Relaxed point defects in Hf (P63/mmc)

Each is one defect in a periodic cell, named by the atoms that it adds and removes. Nearby atoms may have rearranged, and its site needn't be the most stable one. Unless it was free, the lattice is the bulk crystal's, which may come from another functional.

Cu in place of one Hf atom (CuHf47), relaxed in r2SCAN:
48
Lattice="0 0 10.0946 9.5946 5.5394 0 -9.5946 5.5394 0" pbc="T T T"
Cu 0 1.846 1.262
Hf -3.154 1.888 1.262
Hf 3.154 1.888 1.262
Hf -4.815 4.626 1.262
Hf -1.613 4.557 1.262
Hf 1.613 4.557 1.262
Hf 4.815 4.626 1.262
Hf -3.198 7.386 1.262
Hf 0 7.366 1.262
Hf 3.198 7.386 1.262
Hf -1.541 10.173 1.262
Hf 1.541 10.173 1.262
Hf -1.563 0.944 3.752
Hf 1.563 0.944 3.752
Hf -3.215 3.703 3.8
Hf 0 3.651 3.752
Hf 3.215 3.703 3.8
Hf -1.602 6.435 3.781
Hf 1.602 6.435 3.781
Hf -4.819 6.479 3.781
Hf 4.819 6.479 3.781
Hf -3.173 9.244 3.781
Hf 0 9.213 3.8
Hf 3.173 9.244 3.781
Hf -3.177 1.836 6.309
Hf 0 1.846 6.309
Hf 3.177 1.836 6.309
Hf -7.997 4.64 6.309
Hf -4.799 4.617 6.309
Hf -1.579 4.603 6.309
Hf 1.579 4.603 6.309
Hf 4.799 4.617 6.309
Hf 7.997 4.64 6.309
Hf -3.198 7.386 6.309
Hf 0 7.384 6.309
Hf 3.198 7.386 6.309
Hf -3.215 3.703 8.818
Hf 3.215 3.703 8.818
Hf -1.602 6.435 8.837
Hf 1.602 6.435 8.837
Hf -4.819 6.479 8.837
Hf 4.819 6.479 8.837
Hf -3.173 9.244 8.837
Hf 0 9.213 8.818
Hf 3.173 9.244 8.837
Hf -1.563 0.944 8.866
Hf 1.563 0.944 8.866
Hf 0 3.651 8.866

Ge in place of one Hf atom (GeHf47), relaxed in r2SCAN:
48
Lattice="0 0 10.0946 9.5946 5.5394 0 -9.5946 5.5394 0" pbc="T T T"
Ge 0 1.846 1.262
Hf -3.138 1.883 1.262
Hf 3.138 1.883 1.262
Hf -1.601 4.546 1.262
Hf 1.601 4.546 1.262
Hf -4.82 4.629 1.262
Hf 4.82 4.629 1.262
Hf -3.198 7.386 1.262
Hf 0 7.36 1.262
Hf 3.198 7.386 1.262
Hf -1.538 10.189 1.262
Hf 1.538 10.189 1.262
Hf -1.555 0.949 3.759
Hf 1.555 0.949 3.759
Hf 0 3.642 3.759
Hf -3.235 3.714 3.802
Hf 3.235 3.714 3.802
Hf -1.602 6.424 3.779
Hf 1.602 6.424 3.779
Hf -4.83 6.484 3.779
Hf 4.83 6.484 3.779
Hf -3.163 9.25 3.779
Hf 0 9.189 3.802
Hf 3.163 9.25 3.779
Hf -3.177 1.839 6.309
Hf 0 1.846 6.309
Hf 3.177 1.839 6.309
Hf -7.999 4.639 6.309
Hf -4.813 4.625 6.309
Hf -1.582 4.602 6.309
Hf 1.582 4.602 6.309
Hf 4.813 4.625 6.309
Hf 7.999 4.639 6.309
Hf -3.198 7.386 6.309
Hf 0 7.367 6.309
Hf 3.198 7.386 6.309
Hf -3.235 3.714 8.816
Hf 3.235 3.714 8.816
Hf -1.602 6.424 8.839
Hf 1.602 6.424 8.839
Hf -4.83 6.484 8.839
Hf 4.83 6.484 8.839
Hf -3.163 9.25 8.839
Hf 0 9.189 8.816
Hf 3.163 9.25 8.839
Hf -1.555 0.949 8.859
Hf 1.555 0.949 8.859
Hf 0 3.642 8.859

Ru in place of one Hf atom (Hf47Ru), relaxed in r2SCAN:
48
Lattice="0 0 10.0946 9.5946 5.5394 0 -9.5946 5.5394 0" pbc="T T T"
Ru 0 1.846 1.262
Hf -3.18 1.914 1.262
Hf 3.18 1.914 1.262
Hf -4.842 4.642 1.262
Hf -1.649 4.567 1.262
Hf 1.649 4.567 1.262
Hf 4.842 4.642 1.262
Hf 0 7.335 1.262
Hf -3.198 7.386 1.262
Hf 3.198 7.386 1.262
Hf -1.531 10.138 1.262
Hf 1.531 10.138 1.262
Hf -1.538 0.959 3.705
Hf 1.538 0.959 3.705
Hf 0 3.622 3.705
Hf -3.235 3.714 3.799
Hf 3.235 3.714 3.799
Hf -1.604 6.439 3.779
Hf 1.604 6.439 3.779
Hf -4.816 6.479 3.779
Hf 4.816 6.479 3.779
Hf -3.175 9.24 3.779
Hf 0 9.189 3.799
Hf 3.175 9.24 3.779
Hf 0 1.846 6.309
Hf -7.99 4.645 6.309
Hf -4.796 4.616 6.309
Hf -1.571 4.607 6.309
Hf 1.571 4.607 6.309
Hf 4.796 4.616 6.309
Hf 7.99 4.645 6.309
Hf -6.418 7.366 6.309
Hf -3.198 7.386 6.309
Hf 0 7.387 6.309
Hf 3.198 7.386 6.309
Hf 6.418 7.366 6.309
Hf -3.235 3.714 8.819
Hf 3.235 3.714 8.819
Hf -1.604 6.439 8.839
Hf 1.604 6.439 8.839
Hf -4.816 6.479 8.839
Hf 4.816 6.479 8.839
Hf -3.175 9.24 8.839
Hf 0 9.189 8.819
Hf 3.175 9.24 8.839
Hf -1.538 0.959 8.913
Hf 1.538 0.959 8.913
Hf 0 3.622 8.913

Ti in place of one Hf atom (Hf47Ti), relaxed in r2SCAN:
48
Lattice="0 0 10.0946 9.5946 5.5394 0 -9.5946 5.5394 0" pbc="T T T"
Ti 0 1.846 1.262
Hf -3.176 1.856 1.262
Hf 3.176 1.856 1.262
Hf -8.015 4.631 1.262
Hf -4.8 4.618 1.262
Hf -1.596 4.592 1.262
Hf 1.596 4.592 1.262
Hf 4.8 4.618 1.262
Hf 8.015 4.631 1.262
Hf -3.198 7.386 1.262
Hf 0 7.383 1.262
Hf 3.198 7.386 1.262
Hf -1.578 0.935 3.764
Hf 1.578 0.935 3.764
Hf -6.403 3.698 3.782
Hf -3.202 3.695 3.787
Hf 0 3.668 3.764
Hf 3.202 3.695 3.787
Hf 6.403 3.698 3.782
Hf -4.805 6.466 3.782
Hf -1.598 6.455 3.782
Hf 1.598 6.455 3.782
Hf 4.805 6.466 3.782
Hf 0 9.227 3.787
Hf -3.191 1.842 6.309
Hf 0 1.846 6.309
Hf 3.191 1.842 6.309
Hf -7.995 4.625 6.309
Hf -4.796 4.615 6.309
Hf -1.591 4.612 6.309
Hf 1.591 4.612 6.309
Hf 4.796 4.615 6.309
Hf 7.995 4.625 6.309
Hf -3.198 7.386 6.309
Hf 0 7.387 6.309
Hf 3.198 7.386 6.309
Hf -6.403 3.698 8.836
Hf -3.202 3.695 8.831
Hf 3.202 3.695 8.831
Hf 6.403 3.698 8.836
Hf -4.805 6.466 8.836
Hf -1.598 6.455 8.836
Hf 1.598 6.455 8.836
Hf 4.805 6.466 8.836
Hf 0 9.227 8.831
Hf -1.578 0.935 8.854
Hf 1.578 0.935 8.854
Hf 0 3.668 8.854

Mn in place of one Hf atom (Hf47Mn, net moment 4.3 μB), relaxed in r2SCAN:
48
Lattice="0 0 10.0946 9.5946 5.5394 0 -9.5946 5.5394 0" pbc="T T T"
Mn 0 1.846 1.262
Hf -3.169 1.875 1.262
Hf 3.169 1.875 1.262
Hf -4.811 4.624 1.262
Hf -1.609 4.576 1.262
Hf 1.609 4.576 1.262
Hf 4.811 4.624 1.262
Hf -3.198 7.386 1.262
Hf 0 7.37 1.262
Hf 3.198 7.386 1.262
Hf -1.56 10.167 1.262
Hf 1.56 10.167 1.262
Hf -1.575 0.937 3.765
Hf 1.575 0.937 3.765
Hf -3.212 3.701 3.796
Hf 0 3.665 3.765
Hf 3.212 3.701 3.796
Hf -1.601 6.444 3.783
Hf 1.601 6.444 3.783
Hf -4.812 6.474 3.783
Hf 4.812 6.474 3.783
Hf -3.181 9.24 3.783
Hf 0 9.217 3.796
Hf 3.181 9.24 3.783
Hf -3.184 1.839 6.309
Hf 0 1.846 6.309
Hf 3.184 1.839 6.309
Hf -7.996 4.632 6.309
Hf -4.8 4.618 6.309
Hf -1.586 4.607 6.309
Hf 1.586 4.607 6.309
Hf 4.8 4.618 6.309
Hf 7.996 4.632 6.309
Hf -3.198 7.386 6.309
Hf 0 7.383 6.309
Hf 3.198 7.386 6.309
Hf -3.212 3.701 8.822
Hf 3.212 3.701 8.822
Hf -1.601 6.444 8.836
Hf 1.601 6.444 8.836
Hf -4.812 6.474 8.836
Hf 4.812 6.474 8.836
Hf -3.181 9.24 8.836
Hf 0 9.217 8.822
Hf 3.181 9.24 8.836
Hf -1.575 0.937 8.853
Hf 1.575 0.937 8.853
Hf 0 3.665 8.853

La in place of one Hf atom (Hf47La), relaxed in r2SCAN:
48
Lattice="0 0 10.0946 9.5946 5.5394 0 -9.5946 5.5394 0" pbc="T T T"
La 0 1.846 1.262
Hf -4.783 4.608 1.262
Hf 4.783 4.608 1.262
Hf -1.609 4.679 1.262
Hf 1.609 4.679 1.262
Hf -6.337 7.363 1.262
Hf -3.198 7.386 1.262
Hf 0 7.403 1.262
Hf 3.198 7.386 1.262
Hf 6.337 7.363 1.262
Hf -1.649 10.116 1.262
Hf 1.649 10.116 1.262
Hf -3.182 3.684 3.786
Hf 3.182 3.684 3.786
Hf 0 3.756 3.839
Hf -7.941 6.431 3.839
Hf 7.941 6.431 3.839
Hf -4.783 6.456 3.791
Hf -1.6 6.478 3.791
Hf 1.6 6.478 3.791
Hf 4.783 6.456 3.791
Hf -3.211 9.224 3.791
Hf 3.211 9.224 3.791
Hf 0 9.251 3.786
Hf 0 1.846 6.309
Hf -4.798 4.617 6.309
Hf -1.613 4.628 6.309
Hf 1.613 4.628 6.309
Hf 4.798 4.617 6.309
Hf -6.38 7.392 6.309
Hf -3.198 7.386 6.309
Hf 0 7.385 6.309
Hf 3.198 7.386 6.309
Hf 6.38 7.392 6.309
Hf -1.602 10.138 6.309
Hf 1.602 10.138 6.309
Hf -3.182 3.684 8.832
Hf 3.182 3.684 8.832
Hf 0 3.756 8.779
Hf -7.941 6.431 8.779
Hf 7.941 6.431 8.779
Hf -4.783 6.456 8.828
Hf -1.6 6.478 8.828
Hf 1.6 6.478 8.828
Hf 4.783 6.456 8.828
Hf -3.211 9.224 8.828
Hf 3.211 9.224 8.828
Hf 0 9.251 8.832

Ta in place of one Hf atom (Hf47Ta), relaxed in r2SCAN:
48
Lattice="0 0 10.0946 9.5946 5.5394 0 -9.5946 5.5394 0" pbc="T T T"
Ta 0 1.846 1.262
Hf -3.17 1.855 1.262
Hf 3.17 1.855 1.262
Hf -8.017 4.636 1.262
Hf -4.8 4.618 1.262
Hf -1.593 4.587 1.262
Hf 1.593 4.587 1.262
Hf 4.8 4.618 1.262
Hf 8.017 4.636 1.262
Hf -3.198 7.386 1.262
Hf 0 7.382 1.262
Hf 3.198 7.386 1.262
Hf -1.573 0.938 3.767
Hf 1.573 0.938 3.767
Hf -6.403 3.697 3.781
Hf -3.209 3.699 3.787
Hf 0 3.663 3.767
Hf 3.209 3.699 3.787
Hf 6.403 3.697 3.781
Hf -4.804 6.466 3.781
Hf -1.598 6.455 3.781
Hf 1.598 6.455 3.781
Hf 4.804 6.466 3.781
Hf 0 9.22 3.787
Hf -3.196 1.845 6.309
Hf 0 1.846 6.309
Hf 3.196 1.845 6.309
Hf -7.995 4.619 6.309
Hf -4.798 4.617 6.309
Hf -1.596 4.615 6.309
Hf 1.596 4.615 6.309
Hf 4.798 4.617 6.309
Hf 7.995 4.619 6.309
Hf -3.198 7.386 6.309
Hf 0 7.385 6.309
Hf 3.198 7.386 6.309
Hf -6.403 3.697 8.837
Hf -3.209 3.699 8.831
Hf 3.209 3.699 8.831
Hf 6.403 3.697 8.837
Hf -4.804 6.466 8.837
Hf -1.598 6.455 8.837
Hf 1.598 6.455 8.837
Hf 4.804 6.466 8.837
Hf 0 9.22 8.831
Hf -1.573 0.938 8.851
Hf 1.573 0.938 8.851
Hf 0 3.663 8.851

Zr in place of one Hf atom (Hf47Zr), relaxed in r2SCAN:
48
Lattice="0 0 10.0946 9.5946 5.5394 0 -9.5946 5.5394 0" pbc="T T T"
Zr 0 1.846 1.262
Hf -4.795 4.615 1.262
Hf -1.601 4.626 1.262
Hf 1.601 4.626 1.262
Hf 4.795 4.615 1.262
Hf -6.387 7.383 1.262
Hf -3.198 7.386 1.262
Hf 0 7.389 1.262
Hf 3.198 7.386 1.262
Hf 6.387 7.383 1.262
Hf -1.606 10.149 1.262
Hf 1.606 10.149 1.262
Hf -6.393 3.691 3.786
Hf -3.195 3.691 3.784
Hf 0 3.701 3.794
Hf 3.195 3.691 3.784
Hf 6.393 3.691 3.786
Hf -7.989 6.459 3.794
Hf -4.794 6.461 3.786
Hf -1.599 6.466 3.786
Hf 1.599 6.466 3.786
Hf 4.794 6.461 3.786
Hf 7.989 6.459 3.794
Hf 0 9.236 3.784
Hf -3.202 1.848 6.309
Hf 0 1.846 6.309
Hf 3.202 1.848 6.309
Hf -4.797 4.616 6.309
Hf -1.602 4.619 6.309
Hf 1.602 4.619 6.309
Hf 4.797 4.616 6.309
Hf -3.198 7.386 6.309
Hf 0 7.387 6.309
Hf 3.198 7.386 6.309
Hf -1.6 10.152 6.309
Hf 1.6 10.152 6.309
Hf -6.393 3.691 8.833
Hf -3.195 3.691 8.834
Hf 0 3.701 8.824
Hf 3.195 3.691 8.834
Hf 6.393 3.691 8.833
Hf -7.989 6.459 8.824
Hf -4.794 6.461 8.833
Hf -1.599 6.466 8.833
Hf 1.599 6.466 8.833
Hf 4.794 6.461 8.833
Hf 7.989 6.459 8.824
Hf 0 9.236 8.834
